Relaxed structures from a DFT study of Re on Ru's site at the basal ⟨a⟩ edge dislocation in Ru (P63/mmc)

They can include metastable forms and reference structures, such as a clean host or a free molecule. Learned potentials proposed many of the starting structures, and made any amorphous part.

The defect in the dipole's cell (ReRu743), relaxed in PBEsol with the first 506 atoms held:
744
Lattice="41.8698 0 0 0.0729 25.5336 2.3305 0 0 9.3219" pbc="T T T"
Ru 9.901 5.577 0.554
Ru 4.471 1.298 0.74
Ru 15.733 1.311 0.733
Ru 7.262 1.406 0.698
Ru 10.095 1.443 0.69
Ru 12.938 1.419 0.696
Ru 4.173 5.471 0.749
Ru 16.022 5.474 0.738
Ru 7.103 5.578 0.681
Ru 13.245 5.621 0.669
Ru 35.215 0.752 0.82
Ru 37.989 0.869 0.803
Ru 40.768 1.008 0.784
Ru 1.676 1.15 0.764
Ru 18.534 1.159 0.763
Ru 29.698 4.915 0.788
Ru 32.416 4.92 0.789
Ru 26.981 4.971 0.786
Ru 35.134 4.976 0.785
Ru 24.264 5.072 0.781
Ru 37.849 5.077 0.781
Ru 21.541 5.201 0.775
Ru 40.57 5.202 0.775
Ru 1.43 5.335 0.768
Ru 18.815 5.339 0.767
Ru 8.628 3.496 1.405
Ru 11.547 3.532 1.365
Ru 0.19 3.17 1.537
Ru 20.036 3.173 1.536
Ru 2.963 3.311 1.514
Ru 17.249 3.324 1.504
Ru 5.788 3.47 1.456
Ru 14.428 3.473 1.461
Ru 31.063 7.032 1.546
Ru 25.691 7.139 1.548
Ru 28.376 7.061 1.546
Ru 33.751 7.065 1.547
Ru 36.436 7.144 1.549
Ru 36.339 11.405 1.531
Ru 38.963 11.541 1.546
Ru 38.817 15.85 1.534
Ru 28.304 2.821 1.577
Ru 31.051 2.791 1.58
Ru 33.801 2.825 1.576
Ru 25.554 2.906 1.566
Ru 36.548 2.911 1.566
Ru 22.799 3.031 1.552
Ru 39.3 3.033 1.553
Ru 23.013 7.254 1.551
Ru 39.115 7.257 1.551
Ru 20.35 7.39 1.56
Ru 41.782 7.389 1.557
Ru 2.553 7.53 1.575
Ru 17.712 7.539 1.58
Ru 5.15 7.698 1.622
Ru 15.136 7.723 1.636
Ru 41.578 11.687 1.561
Ru 2.316 11.837 1.58
Ru 17.971 11.848 1.583
Ru 4.92 11.984 1.602
Ru 15.368 11.998 1.605
Ru 7.533 12.089 1.621
Ru 10.146 12.115 1.636
Ru 12.755 12.094 1.623
Ru 41.43 16 1.55
Ru 2.19 16.139 1.56
Ru 4.835 16.262 1.568
Ru 7.493 16.35 1.574
Ru 15.468 16.273 1.569
Ru 10.153 16.38 1.577
Ru 12.812 16.356 1.575
Ru 7.663 7.888 1.708
Ru 12.62 7.874 1.74
Ru 10.159 7.818 1.769
Ru 11.422 5.6 2.842
Ru 8.68 5.588 2.918
Ru 8.665 1.425 3.028
Ru 11.523 1.447 3.008
Ru 14.332 1.374 3.049
Ru 5.598 5.536 3.048
Ru 36.601 0.806 3.144
Ru 39.378 0.937 3.123
Ru 0.287 1.079 3.105
Ru 19.927 1.083 3.104
Ru 3.072 1.224 3.084
Ru 17.135 1.235 3.081
Ru 5.876 1.366 3.051
Ru 28.34 4.937 3.118
Ru 31.057 4.91 3.119
Ru 33.775 4.941 3.117
Ru 25.622 5.018 3.114
Ru 36.492 5.023 3.114
Ru 22.904 5.135 3.109
Ru 39.209 5.138 3.109
Ru 0.062 5.268 3.103
Ru 20.179 5.269 3.102
Ru 2.804 5.402 3.094
Ru 17.424 5.408 3.087
Ru 14.637 5.551 3.055
Ru 33.728 9.185 3.083
Ru 36.386 9.271 3.089
Ru 39.031 9.393 3.096
Ru 20.483 9.535 3.108
Ru 41.662 9.532 3.106
Ru 2.405 9.682 3.123
Ru 17.877 9.694 3.126
Ru 38.906 13.695 3.076
Ru 41.514 13.845 3.095
Ru 2.259 13.991 3.11
Ru 4.883 14.128 3.126
Ru 15.413 14.139 3.127
Ru 7.516 14.218 3.138
Ru 12.781 14.225 3.141
Ru 10.149 14.255 3.145
Ru 38.666 18.003 3.083
Ru 41.309 18.143 3.099
Ru 2.106 18.274 3.105
Ru 4.784 18.389 3.108
Ru 15.529 18.399 3.109
Ru 7.47 18.469 3.11
Ru 10.157 18.503 3.111
Ru 12.845 18.476 3.11
Ru 38.25 22.219 3.148
Ru 41.029 22.362 3.119
Ru 1.918 22.499 3.104
Ru 4.67 22.621 3.091
Ru 15.664 22.633 3.09
Ru 7.418 22.709 3.08
Ru 10.166 22.745 3.076
Ru 12.916 22.717 3.08
Ru 33.83 0.711 3.159
Ru 4.992 9.849 3.151
Ru 15.295 9.866 3.158
Ru 7.577 9.971 3.202
Ru 10.145 9.992 3.228
Ru 12.716 9.982 3.209
Ru 10.095 3.496 3.707
Ru 12.965 3.523 3.729
Ru 4.374 3.387 3.818
Ru 15.847 3.402 3.819
Ru 7.219 3.535 3.766
Ru 6.004 24.78 3.836
Ru 14.339 24.794 3.835
Ru 8.776 24.852 3.818
Ru 11.563 24.857 3.816
Ru 29.679 2.797 3.911
Ru 32.426 2.8 3.909
Ru 26.929 2.857 3.902
Ru 35.174 2.863 3.902
Ru 24.178 2.965 3.89
Ru 37.924 2.969 3.89
Ru 21.42 3.101 3.875
Ru 40.679 3.101 3.876
Ru 1.574 3.241 3.858
Ru 18.645 3.248 3.851
Ru 29.719 7.038 3.877
Ru 32.407 7.041 3.877
Ru 27.032 7.095 3.877
Ru 35.094 7.098 3.878
Ru 24.351 7.192 3.88
Ru 37.776 7.198 3.88
Ru 21.679 7.32 3.885
Ru 40.451 7.322 3.884
Ru 1.236 7.458 3.894
Ru 19.028 7.463 3.896
Ru 3.858 7.61 3.922
Ru 16.419 7.627 3.931
Ru 37.652 11.47 3.869
Ru 40.271 11.614 3.884
Ru 1.012 11.762 3.901
Ru 3.618 11.914 3.922
Ru 16.671 11.926 3.925
Ru 6.225 12.043 3.942
Ru 14.065 12.057 3.946
Ru 40.121 15.926 3.873
Ru 0.873 16.07 3.886
Ru 3.511 16.205 3.895
Ru 16.792 16.215 3.895
Ru 6.163 16.311 3.901
Ru 14.141 16.321 3.902
Ru 8.823 16.374 3.906
Ru 11.482 16.376 3.906
Ru 39.795 20.197 3.889
Ru 0.649 20.329 3.881
Ru 3.369 20.455 3.876
Ru 16.955 20.466 3.876
Ru 6.086 20.557 3.871
Ru 8.803 20.618 3.868
Ru 11.521 20.618 3.868
Ru 14.239 20.567 3.871
Ru 36.747 24.236 3.919
Ru 39.541 24.381 3.892
Ru 0.451 24.524 3.873
Ru 3.228 24.663 3.855
Ru 17.116 24.674 3.852
Ru 6.408 7.809 3.983
Ru 13.884 7.835 4.021
Ru 8.841 12.116 3.961
Ru 11.449 12.112 3.962
Ru 8.9 7.882 4.086
Ru 11.399 7.853 4.086
Ru 10.269 5.571 5.209
Ru 13.051 5.58 5.301
Ru 40.768 1.008 5.445
Ru 1.677 1.151 5.426
Ru 18.533 1.158 5.423
Ru 4.471 1.296 5.399
Ru 15.732 1.314 5.398
Ru 7.263 1.408 5.362
Ru 10.099 1.441 5.35
Ru 12.938 1.415 5.354
Ru 29.699 4.918 5.45
Ru 32.417 4.917 5.449
Ru 26.981 4.971 5.446
Ru 35.133 4.976 5.447
Ru 24.264 5.072 5.442
Ru 37.85 5.078 5.442
Ru 21.542 5.2 5.436
Ru 40.57 5.203 5.437
Ru 1.424 5.335 5.429
Ru 18.805 5.34 5.428
Ru 4.2 5.466 5.408
Ru 16.055 5.485 5.403
Ru 6.974 5.611 5.356
Ru 35.058 9.222 5.416
Ru 37.711 9.328 5.423
Ru 40.349 9.462 5.431
Ru 1.101 9.605 5.444
Ru 19.177 9.613 5.447
Ru 37.604 13.618 5.395
Ru 40.21 13.77 5.416
Ru 0.951 13.918 5.433
Ru 3.57 14.062 5.449
Ru 39.986 18.074 5.423
Ru 0.77 18.21 5.434
Ru 3.444 18.335 5.437
Ru 6.126 18.435 5.439
Ru 14.188 18.442 5.44
Ru 8.813 18.493 5.441
Ru 11.502 18.498 5.441
Ru 0.54 22.431 5.442
Ru 3.295 22.563 5.428
Ru 17.041 22.574 5.428
Ru 6.044 22.671 5.416
Ru 8.793 22.734 5.408
Ru 11.54 22.739 5.406
Ru 14.29 22.681 5.415
Ru 35.215 0.753 5.481
Ru 37.99 0.869 5.463
Ru 3.703 9.761 5.466
Ru 16.585 9.782 5.469
Ru 6.28 9.925 5.505
Ru 14.003 9.938 5.516
Ru 16.725 14.076 5.45
Ru 6.198 14.183 5.463
Ru 8.833 14.246 5.474
Ru 14.098 14.19 5.466
Ru 11.465 14.251 5.474
Ru 39.644 22.291 5.46
Ru 8.864 9.995 5.552
Ru 11.425 9.997 5.553
Ru 8.654 3.524 6.037
Ru 5.778 3.46 6.131
Ru 11.563 3.492 6.06
Ru 14.411 3.491 6.104
Ru 10.173 24.868 6.145
Ru 28.303 2.821 6.237
Ru 31.052 2.791 6.241
Ru 33.8 2.825 6.238
Ru 25.555 2.905 6.227
Ru 36.549 2.911 6.227
Ru 22.8 3.03 6.213
Ru 39.301 3.033 6.214
Ru 0.189 3.17 6.199
Ru 20.034 3.174 6.195
Ru 2.968 3.313 6.171
Ru 17.253 3.323 6.17
Ru 31.063 7.032 6.207
Ru 25.691 7.139 6.209
Ru 28.375 7.061 6.207
Ru 33.75 7.065 6.208
Ru 36.436 7.144 6.209
Ru 23.013 7.254 6.212
Ru 39.115 7.258 6.212
Ru 20.35 7.39 6.219
Ru 41.782 7.389 6.219
Ru 2.556 7.528 6.234
Ru 17.717 7.541 6.242
Ru 36.338 11.404 6.192
Ru 38.963 11.541 6.207
Ru 41.578 11.687 6.222
Ru 2.316 11.837 6.241
Ru 17.971 11.849 6.244
Ru 38.818 15.85 6.194
Ru 41.43 15.999 6.211
Ru 2.19 16.139 6.221
Ru 4.835 16.262 6.229
Ru 7.493 16.349 6.235
Ru 15.468 16.273 6.23
Ru 10.152 16.38 6.238
Ru 12.812 16.356 6.235
Ru 38.414 20.13 6.224
Ru 41.158 20.264 6.215
Ru 2.01 20.394 6.209
Ru 4.727 20.509 6.204
Ru 15.597 20.52 6.204
Ru 7.445 20.594 6.2
Ru 10.162 20.626 6.198
Ru 12.879 20.6 6.2
Ru 38.146 24.308 6.234
Ru 40.931 24.453 6.213
Ru 1.84 24.595 6.194
Ru 18.507 24.604 6.193
Ru 4.617 24.726 6.174
Ru 15.727 24.736 6.174
Ru 7.388 24.823 6.159
Ru 12.949 24.831 6.153
Ru 5.148 7.696 6.282
Ru 15.139 7.734 6.302
Ru 4.92 11.984 6.263
Ru 15.369 11.998 6.266
Ru 7.533 12.088 6.28
Ru 10.145 12.115 6.297
Ru 12.755 12.094 6.286
Ru 10.139 7.82 6.431
Ru 7.669 7.877 6.381
Ru 12.633 7.89 6.387
Ru 8.727 5.606 7.514
Ru 11.46 5.591 7.553
Ru 3.073 1.223 7.745
Ru 17.135 1.237 7.741
Ru 5.872 1.363 7.715
Ru 8.673 1.441 7.674
Ru 11.529 1.432 7.689
Ru 14.325 1.382 7.705
Ru 5.578 5.539 7.727
Ru 14.614 5.551 7.693
Ru 33.728 9.184 7.744
Ru 38.906 13.695 7.737
Ru 38.669 18.001 7.742
Ru 7.418 22.709 7.742
Ru 10.167 22.744 7.737
Ru 12.915 22.716 7.74
Ru 33.826 0.711 7.824
Ru 36.601 0.808 7.803
Ru 39.378 0.937 7.785
Ru 0.286 1.079 7.766
Ru 19.926 1.083 7.765
Ru 28.34 4.937 7.779
Ru 31.057 4.91 7.78
Ru 33.775 4.941 7.779
Ru 25.622 5.018 7.775
Ru 36.492 5.023 7.775
Ru 22.904 5.135 7.77
Ru 39.209 5.138 7.77
Ru 0.06 5.268 7.764
Ru 20.178 5.269 7.763
Ru 2.807 5.401 7.752
Ru 17.427 5.41 7.752
Ru 36.386 9.271 7.75
Ru 39.031 9.393 7.757
Ru 20.483 9.535 7.768
Ru 41.662 9.532 7.768
Ru 2.405 9.682 7.783
Ru 17.878 9.694 7.788
Ru 4.992 9.846 7.812
Ru 15.296 9.871 7.82
Ru 41.515 13.844 7.756
Ru 2.259 13.991 7.771
Ru 4.883 14.127 7.786
Ru 15.413 14.14 7.789
Ru 7.516 14.219 7.8
Ru 12.781 14.225 7.801
Ru 10.149 14.255 7.806
Ru 41.309 18.143 7.761
Ru 2.105 18.275 7.767
Ru 4.785 18.389 7.769
Ru 15.53 18.399 7.77
Ru 7.469 18.47 7.771
Ru 10.158 18.503 7.772
Ru 12.845 18.476 7.771
Ru 38.255 22.221 7.804
Ru 41.028 22.362 7.781
Ru 1.919 22.499 7.765
Ru 4.671 22.622 7.751
Ru 15.664 22.633 7.752
Ru 7.572 9.978 7.861
Ru 10.147 9.992 7.889
Ru 12.711 9.979 7.872
Ru 7.233 3.523 8.403
Ru 10.09 3.501 8.373
Ru 12.978 3.547 8.415
Ru 21.419 3.101 8.536
Ru 40.678 3.101 8.538
Ru 1.576 3.241 8.517
Ru 18.647 3.249 8.515
Ru 4.365 3.387 8.488
Ru 15.836 3.402 8.469
Ru 29.719 7.039 8.538
Ru 32.407 7.04 8.538
Ru 27.032 7.094 8.539
Ru 35.094 7.1 8.539
Ru 24.351 7.193 8.541
Ru 37.776 7.197 8.541
Ru 21.679 7.32 8.545
Ru 40.451 7.322 8.545
Ru 37.652 11.469 8.53
Ru 40.271 11.614 8.545
Ru 40.12 15.926 8.534
Ru 0.873 16.071 8.547
Ru 39.789 20.197 8.549
Ru 0.649 20.33 8.542
Ru 3.37 20.455 8.537
Ru 16.956 20.466 8.537
Ru 6.086 20.557 8.532
Ru 8.803 20.615 8.529
Ru 11.521 20.622 8.529
Ru 14.238 20.566 8.532
Ru 0.45 24.524 8.534
Ru 3.229 24.663 8.515
Ru 17.116 24.675 8.513
Ru 6.003 24.781 8.498
Ru 8.778 24.85 8.479
Ru 14.338 24.793 8.495
Ru 11.565 24.858 8.479
Ru 29.678 2.797 8.571
Ru 32.425 2.8 8.572
Ru 26.929 2.857 8.563
Ru 35.175 2.863 8.563
Ru 24.178 2.964 8.551
Ru 37.923 2.969 8.551
Ru 1.237 7.458 8.554
Ru 19.03 7.463 8.559
Ru 3.858 7.607 8.583
Ru 16.42 7.631 8.595
Ru 1.012 11.762 8.562
Ru 3.618 11.912 8.583
Ru 16.671 11.928 8.587
Ru 6.224 12.047 8.604
Ru 8.841 12.112 8.62
Ru 11.449 12.118 8.625
Ru 14.064 12.053 8.607
Ru 3.511 16.204 8.556
Ru 16.792 16.216 8.557
Ru 6.163 16.312 8.562
Ru 14.141 16.32 8.564
Ru 8.823 16.373 8.567
Ru 11.483 16.377 8.567
Ru 36.747 24.234 8.578
Ru 39.541 24.382 8.554
Ru 6.411 7.811 8.66
Ru 13.888 7.837 8.66
Ru 8.905 7.877 8.739
Ru 11.405 7.865 8.753
Ru 35.058 9.221 10.077
Ru 37.71 9.328 10.084
Ru 40.349 9.461 10.092
Ru 1.102 9.605 10.105
Ru 19.177 9.613 10.107
Ru 3.701 9.763 10.126
Ru 16.581 9.779 10.133
Ru 37.604 13.62 10.057
Ru 40.21 13.77 10.077
Ru 0.951 13.918 10.094
Ru 3.57 14.063 10.11
Ru 16.725 14.075 10.112
Ru 6.198 14.181 10.124
Ru 8.833 14.248 10.134
Ru 11.465 14.249 10.136
Ru 14.098 14.192 10.126
Ru 39.985 18.074 10.086
Ru 0.77 18.21 10.094
Ru 3.444 18.335 10.098
Ru 6.126 18.434 10.101
Ru 14.188 18.444 10.101
Ru 8.813 18.495 10.102
Ru 11.502 18.497 10.102
Ru 39.642 22.291 10.123
Ru 0.54 22.431 10.102
Ru 3.295 22.563 10.089
Ru 17.041 22.575 10.089
Ru 6.044 22.671 10.077
Ru 8.793 22.735 10.068
Ru 11.541 22.739 10.069
Ru 14.289 22.68 10.076
Ru 6.283 9.923 10.167
Ru 14.004 9.938 10.177
Ru 8.863 10.001 10.21
Ru 11.424 9.991 10.218
Ru 4.617 24.724 10.837
Ru 15.725 24.739 10.833
Ru 7.392 24.823 10.816
Ru 12.953 24.833 10.817
Ru 10.167 24.869 10.807
Ru 38.411 20.131 10.888
Ru 41.159 20.264 10.876
Ru 2.01 20.394 10.87
Ru 4.728 20.509 10.865
Ru 15.597 20.52 10.865
Ru 7.445 20.593 10.861
Ru 10.162 20.626 10.859
Ru 12.88 20.6 10.861
Ru 38.145 24.309 10.896
Ru 40.932 24.453 10.874
Ru 1.84 24.595 10.855
Ru 18.506 24.604 10.854
Ru 26.878 0.747 0.822
Ru 29.652 0.678 0.839
Ru 32.44 0.683 0.839
Ru 24.1 0.866 0.804
Ru 21.318 1.01 0.784
Ru 31.081 15.543 1.427
Ru 28.441 11.31 1.517
Ru 31.074 11.28 1.512
Ru 33.707 11.315 1.518
Ru 25.81 11.399 1.529
Ru 23.187 11.537 1.546
Ru 28.52 15.551 1.452
Ru 33.655 15.554 1.456
Ru 25.928 15.679 1.498
Ru 36.233 15.683 1.505
Ru 23.346 15.846 1.532
Ru 20.576 11.691 1.563
Ru 20.737 16.004 1.551
Ru 18.112 16.149 1.561
Ru 32.443 19.926 1.823
Ru 28.591 17.641 2.945
Ru 31.09 17.72 2.885
Ru 33.559 17.657 2.93
Ru 28.466 13.437 3.037
Ru 31.079 13.418 3.02
Ru 33.69 13.445 3.037
Ru 26.078 17.803 3.035
Ru 36.077 17.833 3.034
Ru 25.49 0.804 3.143
Ru 22.71 0.937 3.125
Ru 28.409 9.181 3.083
Ru 31.069 9.155 3.08
Ru 25.753 9.265 3.088
Ru 23.11 9.389 3.096
Ru 25.856 13.536 3.055
Ru 36.303 13.547 3.054
Ru 23.253 13.69 3.075
Ru 20.647 13.848 3.095
Ru 18.035 14.001 3.112
Ru 23.504 17.999 3.081
Ru 20.869 18.149 3.1
Ru 18.207 18.285 3.107
Ru 23.959 22.22 3.147
Ru 21.182 22.366 3.122
Ru 18.417 22.508 3.105
Ru 28.268 0.707 3.165
Ru 31.045 0.668 3.172
Ru 26.805 22.055 3.216
Ru 35.436 22.071 3.188
Ru 29.643 22.045 3.259
Ru 32.563 22.01 3.285
Ru 29.758 11.284 3.845
Ru 32.389 11.289 3.844
Ru 29.801 15.532 3.767
Ru 32.36 15.541 3.763
Ru 27.222 15.604 3.804
Ru 34.944 15.606 3.811
Ru 27.124 11.349 3.853
Ru 35.023 11.349 3.855
Ru 24.496 11.463 3.869
Ru 21.881 11.614 3.885
Ru 19.273 11.769 3.904
Ru 24.639 15.757 3.851
Ru 37.521 15.769 3.851
Ru 22.047 15.926 3.872
Ru 19.427 16.078 3.888
Ru 25.16 20.059 3.913
Ru 37.017 20.067 3.911
Ru 22.41 20.201 3.891
Ru 19.676 20.338 3.883
Ru 25.481 24.228 3.919
Ru 22.681 24.382 3.895
Ru 19.898 24.53 3.872
Ru 34.244 19.918 3.965
Ru 28.149 19.959 4.017
Ru 28.276 24.126 3.964
Ru 31.115 24.093 3.968
Ru 33.954 24.125 3.957
Ru 30.929 19.965 4.107
Ru 29.839 17.676 5.236
Ru 32.336 17.657 5.227
Ru 27.348 17.707 5.299
Ru 34.823 17.717 5.334
Ru 21.317 1.01 5.445
Ru 27.08 9.216 5.416
Ru 29.739 9.16 5.411
Ru 32.399 9.16 5.411
Ru 24.429 9.324 5.422
Ru 21.795 9.461 5.431
Ru 29.775 13.422 5.357
Ru 32.382 13.418 5.356
Ru 27.158 13.481 5.374
Ru 34.998 13.489 5.376
Ru 24.553 13.615 5.396
Ru 21.95 13.771 5.416
Ru 19.342 13.926 5.435
Ru 24.802 17.917 5.39
Ru 37.367 17.92 5.394
Ru 22.191 18.077 5.423
Ru 19.54 18.218 5.434
Ru 16.869 18.345 5.438
Ru 19.797 22.438 5.443
Ru 26.878 0.746 5.482
Ru 29.654 0.681 5.501
Ru 32.442 0.682 5.5
Ru 24.101 0.866 5.465
Ru 25.364 22.141 5.498
Ru 36.841 22.144 5.502
Ru 22.57 22.293 5.466
Ru 28.245 22.016 5.59
Ru 31.113 22.04 5.61
Ru 33.992 21.995 5.555
Ru 31.083 15.544 6.091
Ru 28.51 15.55 6.108
Ru 33.649 15.561 6.113
Ru 28.441 11.311 6.177
Ru 31.074 11.28 6.173
Ru 33.706 11.316 6.179
Ru 25.809 11.399 6.191
Ru 23.188 11.539 6.207
Ru 20.576 11.691 6.224
Ru 25.93 15.675 6.165
Ru 36.233 15.68 6.166
Ru 23.346 15.847 6.194
Ru 20.738 16.005 6.211
Ru 18.112 16.149 6.223
Ru 23.788 20.132 6.231
Ru 21.037 20.27 6.216
Ru 18.314 20.404 6.21
Ru 24.08 24.308 6.236
Ru 21.289 24.457 6.214
Ru 26.57 19.991 6.259
Ru 35.616 19.996 6.273
Ru 29.692 24.091 6.31
Ru 32.549 24.108 6.29
Ru 26.881 24.166 6.268
Ru 35.34 24.165 6.269
Ru 32.505 19.945 6.413
Ru 29.771 19.932 6.483
Ru 31.074 17.728 7.543
Ru 33.568 17.643 7.605
Ru 28.617 17.651 7.565
Ru 28.409 9.181 7.743
Ru 31.068 9.156 7.74
Ru 25.752 9.266 7.749
Ru 28.47 13.436 7.696
Ru 31.078 13.421 7.682
Ru 33.689 13.445 7.697
Ru 25.855 13.541 7.716
Ru 36.303 13.547 7.715
Ru 23.253 13.693 7.736
Ru 26.09 17.831 7.692
Ru 36.077 17.83 7.692
Ru 23.509 18.002 7.738
Ru 28.263 0.706 7.822
Ru 31.05 0.666 7.833
Ru 25.491 0.801 7.807
Ru 22.71 0.937 7.785
Ru 23.109 9.389 7.757
Ru 20.647 13.849 7.756
Ru 18.035 14.001 7.773
Ru 20.87 18.149 7.759
Ru 18.206 18.284 7.768
Ru 23.963 22.219 7.812
Ru 21.179 22.367 7.782
Ru 18.418 22.508 7.766
Ru 32.585 22.041 7.916
Ru 26.776 22.071 7.855
Ru 35.427 22.061 7.864
Ru 29.671 22.009 7.954
Ru 29.802 15.543 8.423
Ru 32.362 15.534 8.431
Ru 27.124 11.348 8.515
Ru 29.758 11.287 8.504
Ru 32.389 11.287 8.505
Ru 35.023 11.352 8.515
Ru 24.497 11.466 8.529
Ru 21.881 11.614 8.545
Ru 27.219 15.611 8.469
Ru 34.942 15.606 8.47
Ru 24.643 15.765 8.509
Ru 37.523 15.767 8.514
Ru 22.046 15.928 8.534
Ru 19.428 16.077 8.548
Ru 19.676 20.338 8.543
Ru 19.897 24.53 8.534
Ru 19.273 11.769 8.564
Ru 27.965 19.913 8.628
Ru 34.106 19.953 8.641
Ru 25.185 20.074 8.578
Ru 37.045 20.061 8.57
Ru 22.402 20.201 8.552
Ru 28.276 24.12 8.62
Ru 31.12 24.094 8.629
Ru 33.954 24.127 8.622
Ru 25.48 24.233 8.584
Ru 22.68 24.382 8.554
Ru 31.307 19.961 8.771
Ru 29.835 17.669 9.871
Ru 32.339 17.666 9.903
Ru 29.777 13.411 10.012
Ru 32.383 13.422 10.019
Ru 27.16 13.491 10.036
Ru 34.999 13.485 10.036
Re 27.352 17.736 9.989
Ru 34.819 17.716 9.974
Ru 24.803 17.917 10.044
Ru 27.08 9.221 10.076
Ru 29.739 9.159 10.072
Ru 32.399 9.162 10.073
Ru 24.429 9.324 10.082
Ru 21.794 9.461 10.093
Ru 24.553 13.611 10.053
Ru 21.949 13.771 10.077
Ru 19.342 13.926 10.096
Ru 37.368 17.923 10.056
Ru 22.185 18.077 10.083
Ru 19.543 18.218 10.096
Ru 16.868 18.345 10.099
Ru 22.565 22.293 10.124
Ru 19.798 22.438 10.104
Ru 28.227 21.991 10.219
Ru 33.977 22.007 10.24
Ru 25.372 22.146 10.166
Ru 36.85 22.144 10.154
Ru 31.115 22.036 10.271
Ru 35.639 19.991 10.914
Ru 23.784 20.132 10.889
Ru 21.038 20.27 10.879
Ru 18.314 20.404 10.87
Ru 26.889 24.159 10.934
Ru 35.343 24.168 10.926
Ru 24.077 24.306 10.898
Ru 21.289 24.457 10.875
Ru 26.587 19.994 10.95
Ru 29.681 24.105 10.951
Ru 32.541 24.091 10.968
Ru 29.721 19.947 11.088
